Crystal record: P4Se3O4 (Amm2)

This crystal was derived from Bi4Se3O4 (Amm2; itself a constructed crystal) by replacing Bi by P.

How was it computed?
The geometry is from r2SCAN (our DFT code, 500 eV cutoff) under symmetry constraints. Values from the hybrid HSE06 (our DFT code) and PBEsol (our DFT code) follow a separate relaxation.

Computing times, on virtual CPUs of a shared AMD EPYC server
Method | k-points | One run
r2SCAN (our DFT code) | 5×10×10 | 4.3 min on 1 CPU
r2SCAN (VASP) | 5×10×10 | not given
PBEsol (our DFT code) | 5×10×10 | 2.2 min on 1 CPU
r2SCAN+D3(BJ) (our DFT code) | 5×10×10 | 2.5 min on 1 CPU
HSE06 (our DFT code) | 5×10×10 | 86 s on 16 CPUs
HSE03 (our DFT code) | 5×10×10 | 78 s on 16 CPUs
One run is the wall time to compute the 11-atom cell from scratch, at fixed geometry with those k-points, plus any analysis of its bands, orbitals and charges, which differs between methods.

An atom moved by 1.3 Å as the cell relaxed, so its bonds may not be those that it was built with. The cell's proportions changed by 38% as it relaxed. A machine-learned potential finds that this structure, once disturbed, distorts and gains at least 253 meV per atom. The formation energy's elemental references include orthorhombic P. HSE06 tends to make a metal's bands too wide and its moments too large, so a GGA is often nearer to measurement. The density of states is a broadened average over interpolated bands, and can be 20% or more from the value at the Fermi level itself.

Where are the atoms?
{"space_group": "Amm2 (No. 38)", "abc_angstrom": [9.685, 3.28, 14.063], "angles": [90, 90, 90], "sites": [["O", "2a", 0, 0, 0.5119], ["O", "2b", 0.5, 0, 0.713], ["O", "4c", 0.3661, 0, 0.0704], ["Se", "2a", 0, 0, 0.2031], ["Se", "4c", 0.3012, 0, 0.3398], ["P", "2a", 0, 0, 0.0535], ["P", "2b", 0.5, 0, 0.0159], ["P", "4c", 0.3349, 0, 0.7266]]}

What does the calculation predict?
Formation energy (eV/atom): r2SCAN gives −0.578, HSE06 gives −0.494, PBEsol gives −0.586
Volume per atom (Å³): r2SCAN gives 20.31, HSE06 gives 23.12, PBEsol gives 18.88
Density of states within 0.4 eV of E_F (states/eV per atom): r2SCAN gives 0.32, HSE06 gives 0.18, PBEsol gives 0.27

It has no band gap in r2SCAN. It has none in HSE06 or HSE03 either. The machine-learned potential SevenNet-0 has no result, as it relaxes the crystal to another structure.